Relaxed surfaces of CaBiTaO5 (P21)

Miller indices refer to the conventional cell with roughly a = 7.5 Å, b = 5.5 Å, c = 11.2 Å, beta = 109.9°. A slab's termination, or an adsorbate's site, needn't be the most stable one. Unless it was free, the lattice is the bulk crystal's, which may come from another functional.

A (001) slab (4 Bi, 4 Ca, 20 O and 4 Ta atoms), relaxed in r2SCAN with the first 12 atoms held:
32
Lattice="5.4513 0 0 0 7.6529 0 0 0 24.3258" pbc="T T F"
O 4.45 5.603 10.073
O 4.255 0.899 10.838
Bi 5.426 2.699 11.005
O 1.588 1.322 11.224
O 1.941 4.8 11.299
Ca 0.386 6.817 11.41
Ca 3.112 0.836 12.915
O 4.667 2.853 13.027
O 4.314 6.33 13.101
Bi 2.7 4.954 13.321
O 1.529 6.754 13.488
O 1.724 2.049 14.253
O 3.668 4.973 7.667
Ca 4.858 2.86 7.774
O 3.829 0.732 8.016
Bi 5.203 6.371 8.18
O 1.036 4.484 8.456
O 1.105 1.658 8.551
Ta 2.6 1.036 9.435
Ta 2.645 4.861 9.418
O 3.288 3.018 9.508
O 1.965 6.81 9.496
O 4.691 0.843 14.83
O 0.563 4.635 14.818
Ta 5.371 2.792 14.908
Ta 5.325 6.617 14.891
O 3.831 5.995 15.775
O 3.761 3.169 15.869
Bi 2.477 1.282 16.146
O 1.103 6.921 16.31
Ca 2.132 4.793 16.552
O 0.943 2.679 16.659

A (10-1) slab (8 Bi, 8 Ca, 40 O and 8 Ta atoms), relaxed in r2SCAN with the first 26 atoms held:
64
Lattice="5.4513 0 0 0 11.2936 0 0 0 29.2202" pbc="T T F"
O 1.049 6.152 11.941
O 1.724 8.649 12.249
O 4.255 0.96 12.275
O 1.588 0.456 12.549
O 3.886 6.741 12.611
Ta 0.041 7.886 12.706
Ta 2.672 2.223 12.91
O 3.795 3.712 13.195
O 4.667 9.546 13.408
O 1.201 3.074 13.709
Bi 5.426 0.214 13.922
Ca 2.333 5.357 13.933
O 0.582 7.299 14.476
O 3.307 1.499 14.744
Ca 5.059 3.441 15.287
Bi 2.7 8.583 15.298
O 3.926 5.724 15.512
O 1.941 10.545 15.812
O 1.07 5.086 16.025
Ta 5.398 6.575 16.31
Ta 2.767 0.912 16.514
O 1.16 2.056 16.609
O 4.314 8.342 16.671
O 1.529 7.838 16.945
O 4.45 0.149 16.972
O 3.775 2.646 17.28
O 3.509 4.14 7.611
O 4.21 9.076 7.743
Bi 2.982 11.097 7.984
Ca 5.266 5.447 8.189
O 2.127 1.721 8.636
O 0.742 7.446 8.757
Ta 5.401 9.053 9.136
Ta 2.914 3.402 9.173
O 1.489 10.256 9.265
O 1.363 4.592 9.496
O 4.272 10.944 9.59
O 4.593 2.707 9.822
O 3.951 5.176 10.13
Ca 0.493 1.04 10.366
Bi 2.703 6.876 10.744
O 4.681 8.561 10.849
O 2.114 2.708 11.142
Bi 0.046 4.157 11.336
Ca 3.154 10.314 11.609
Ca 0.428 9.778 17.611
Bi 2.772 4.641 17.885
O 4.84 6.09 18.079
O 1.955 0.237 18.372
Bi 5.428 1.922 18.476
Ca 3.218 7.758 18.854
O 1.225 3.622 19.09
O 1.867 6.091 19.398
O 1.547 9.147 19.63
O 4.088 4.206 19.724
Ta 0.188 5.396 20.047
O 4.214 9.835 19.955
Ta 2.676 11.039 20.084
O 3.467 1.352 20.463
O 4.853 7.076 20.584
Ca 2.54 3.351 21.031
Bi 0.257 8.994 21.236
O 1.484 11.015 21.477
O 0.783 4.658 21.609

A (21-1) slab (16 Bi, 16 Ca, 80 O and 16 Ta atoms), relaxed in r2SCAN with the first 54 atoms held:
128
Lattice="12.5405 0 0 5.5534 11.3409 0 0 0 27.4106" pbc="T T F"
O 7.468 9.841 11.543
O 7.753 6.083 11.552
O 14.803 9.412 11.578
O 16.993 11.297 11.634
Bi 6.343 2.184 11.77
Ca 15.166 7.178 11.777
Ca 12.255 9.29 11.768
Bi 5.371 9.383 11.831
Ta 3.051 0.076 11.937
Ta 12.196 5.711 11.89
Ta 14.93 11.227 12.045
Ca 12.074 2.14 12.129
Ta 5.899 5.652 12.106
Bi 9.19 7.594 12.136
Bi 2.664 3.453 12.198
O 1.632 1.28 12.34
Ca 9.117 4.067 12.311
O 4.175 1.844 12.408
O 13.101 11.326 12.496
O 13.048 7.17 12.729
O 9.827 1.812 12.815
O 3.899 5.282 12.794
O 10.37 5.98 12.938
O 12.924 4.317 13.076
O 6.802 4.225 13.299
O 5.855 6.783 13.637
O 11.232 9.265 13.798
O 8.898 10.86 13.773
O 15.306 10.74 14.023
O 15.738 7.875 14.071
O 8.706 7.918 14.187
O 2.41 3.187 14.39
O 6.88 1.852 14.71
O 12.085 2.281 14.675
O 5.383 9.863 14.684
O 9.07 3.737 14.765
Ca 4.332 1.73 14.9
Bi 3.974 5.965 14.902
Ca 12.796 10.958 14.908
Bi 9.989 1.823 14.963
Ta 9.826 9.492 15.022
Ta 13.222 3.857 15.069
Ta 7.007 3.667 15.176
Ta 16.07 9.433 15.237
Bi 1.267 0.034 15.267
Ca 9.704 5.921 15.261
Bi 12.834 7.234 15.33
Ca 6.747 7.848 15.442
O 11.803 5.061 15.472
O 14.345 5.625 15.539
O 5.178 3.766 15.628
O 7.457 5.592 15.947
O 14.07 9.063 15.926
O 10.679 10.951 15.86
O 3.585 1.821 7.66
O 13.629 3.477 7.729
O 7.735 0.465 7.821
O 7.453 3.515 7.903
O 12.39 6.988 7.944
O 1.001 0.362 8.14
O 10.077 2.186 8.421
O 4.554 5.61 8.402
O 6.688 7.44 8.412
Ta 1.988 1.996 8.578
Ca 14.538 5.489 8.558
O 9.671 8.987 8.577
Ca 4.902 3.373 8.73
O 9.723 6.164 8.66
Bi 14.064 10.029 8.662
Ta 8.201 2.065 8.839
Bi 11.582 3.741 8.884
Ta 10.993 7.623 8.898
O 15.526 7.717 8.873
Ca 7.422 9.751 8.904
Bi 7.751 5.545 8.999
Ta 4.799 7.339 9.04
Bi 10.473 11.186 9.083
Ca 11.572 0.358 9.229
O 12.22 9.443 9.401
O 6.204 1.608 9.691
O 5.208 9.349 9.65
O 2.857 3.328 9.758
O 2.925 0.496 9.949
O 12.616 2.219 9.887
O 9.085 0.281 10.084
O 8.266 3.022 10.501
O 13.617 5.664 10.637
O 11.263 7.261 10.745
O 5.62 4.165 10.903
O 4.96 6.939 10.895
O 11.095 4.278 10.994
O 10.343 10.654 11.218
O 8.08 9.774 16.086
O 10.485 8.005 16.201
O 4.524 7.917 16.293
O 13.599 3.22 16.834
O 16.057 10.432 16.827
O 7.854 0.354 17.036
O 3.711 1.677 17.091
O 7.392 3.243 17.093
O 0.833 0.353 17.28
O 10.114 2.254 17.387
O 9.775 5.802 17.688
O 6.81 7.638 17.728
Ca 4.889 3.497 17.992
Bi 7.558 5.656 18.08
Ta 10.84 7.703 18.106
O 11.897 9.269 18.14
Bi 14.072 9.872 18.065
Bi 4.756 0.197 18.216
Ca 14.308 5.466 18.183
Ta 4.698 7.641 18.197
Ta 8.117 1.821 18.388
Ta 1.794 1.967 18.356
O 5.062 5.762 18.428
O 12.299 6.509 18.353
O 15.395 7.462 18.423
Bi 10.71 3.899 18.545
Ca 7.435 9.643 18.547
Ca 11.39 0.318 18.554
O 6.233 1.704 18.943
O 2.729 3.515 18.899
O 9.424 8.302 19.097
O 5.154 9.239 19.078
O 2.743 0.471 19.209
O 9.108 0.504 19.321
O 12.747 2.05 19.285
O 8.849 3.367 19.392

A (100) slab (8 Bi, 8 Ca, 40 O and 8 Ta atoms), relaxed in r2SCAN with the first 26 atoms held:
64
Lattice="5.4513 0 0 0 11.3903 0 0 0 28.9713" pbc="T T F"
O 1.529 9.835 11.781
O 3.926 7.291 12.017
Ta 5.398 8.456 12.093
Ta 2.672 2.935 12.231
O 1.201 4.099 12.307
O 4.255 1.556 12.543
O 1.07 7.125 12.818
O 1.588 1.341 13.074
Ca 3.112 10.976 13.207
Ca 5.059 5.385 13.293
O 4.796 9.2 13.814
O 3.307 3.541 14.107
Bi 5.426 2.026 14.288
Bi 2.701 7.946 14.683
O 1.724 10.145 14.811
O 4.667 0.184 15.137
O 1.16 5.155 15.193
O 3.775 6.037 15.337
Ta 0.041 9.846 15.65
Ta 2.767 4.211 15.847
O 1.049 8.021 16.16
O 3.886 8.902 16.303
O 1.941 2.483 16.36
O 4.45 3.912 16.685
Bi 5.427 6.111 16.814
Bi 2.7 0.641 17.208
O 1.4 7.251 7.234
Bi 2.537 5.127 7.329
O 1.242 2.598 7.967
O 3.679 3.258 7.971
O 4.226 5.872 8.372
O 4.529 8.753 8.359
Ta 0.1 7.248 8.522
Ta 2.702 1.681 8.841
O 2.214 11.252 8.882
O 1.443 5.329 9.068
Bi 5.329 3.539 9.351
O 4.461 1.443 9.579
Bi 2.804 9.393 9.822
O 0.698 7.652 10.294
O 1.968 2.133 10.526
Ca 0.34 0.385 11.109
Ca 2.239 6.001 11.154
O 4.32 10.008 11.168
O 3.768 4.245 11.466
O 0.586 10.519 17.362
O 2.047 4.856 17.74
Ca 2.272 8.898 18.087
Ca 0.421 3.021 18.263
O 4.312 1.348 18.365
O 3.389 6.986 18.655
O 1.54 1.074 18.953
O 3.847 10.057 19.155
Ta 5.397 11.142 19.4
Ta 2.689 5.486 19.581
O 4.248 4.1 19.703
O 0.917 9.612 19.941
O 0.96 6.336 20.143
Ca 4.715 8.102 20.187
Ca 3.157 1.973 20.267
O 1.653 3.817 20.292
O 4.923 0.706 20.91
O 3.664 6.189 21.142
Bi 5.437 4.826 21.303
